Relaxed crystal structures

Zr5Pb3 (P63/mcm), relaxed in r2SCAN+rVV10:
{"group": "P6_3/mcm", "cell": {"a": 8.596, "c": 5.838}, "sites": [["Zr", "4d", "1/3", "2/3", 0], ["Zr", "6g", 0.2472, 0, 0.25], ["Pb", "6g", 0.6095, 0, 0.25]]}

Sc5Pb3 (P63/mcm), relaxed in r2SCAN+rVV10:
{"group": "P6_3/mcm", "cell": {"a": 8.48, "c": 6.155}, "sites": [["Sc", "4d", "1/3", "2/3", 0], ["Sc", "6g", 0.236, 0, 0.25], ["Pb", "6g", 0.607, 0, 0.25]]}

Sc5Pb3 (P63/mcm), no spin, relaxed in r2SCAN+rVV10:
{"group": "P6_3/mcm", "cell": {"a": 8.48, "c": 6.155}, "sites": [["Sc", "4d", "1/3", "2/3", 0], ["Sc", "6g", 0.236, 0, 0.25], ["Pb", "6g", 0.607, 0, 0.25]]}

Y5Ge3 (P63/mcm), relaxed in r2SCAN+rVV10:
{"group": "P6_3/mcm", "cell": {"a": 8.474, "c": 6.41}, "sites": [["Y", "4d", "1/3", "2/3", 0], ["Y", "6g", 0.2428, 0, 0.25], ["Ge", "6g", 0.6068, 0, 0.25]]}

Th5Tc3 (P63/mcm), relaxed in r2SCAN+rVV10:
{"group": "P6_3/mcm", "cell": {"a": 8.261, "c": 6.72}, "sites": [["Th", "4d", "1/3", "2/3", 0], ["Th", "6g", 0.2427, 0, 0.25], ["Tc", "6g", 0.6171, 0, 0.25]]}

Sc5Si3 (P63/mcm), relaxed in r2SCAN+rVV10:
{"group": "P6_3/mcm", "cell": {"a": 7.874, "c": 5.813}, "sites": [["Sc", "4d", "1/3", "2/3", 0], ["Sc", "6g", 0.2417, 0, 0.25], ["Si", "6g", 0.6054, 0, 0.25]]}

Th5Tc3 (P63/mcm), relaxed in PBEsol:
{"group": "P6_3/mcm", "cell": {"a": 8.232, "c": 6.604}, "sites": [["Th", "4d", "1/3", "2/3", 0], ["Th", "6g", 0.2437, 0, 0.25], ["Tc", "6g", 0.6152, 0, 0.25]]}

Th5Ge3 (P63/mcm), relaxed in r2SCAN+rVV10:
{"group": "P6_3/mcm", "cell": {"a": 8.959, "c": 6.32}, "sites": [["Th", "4d", "1/3", "2/3", 0], ["Th", "6g", 0.2592, 0, 0.25], ["Ge", "6g", 0.6174, 0, 0.25]]}
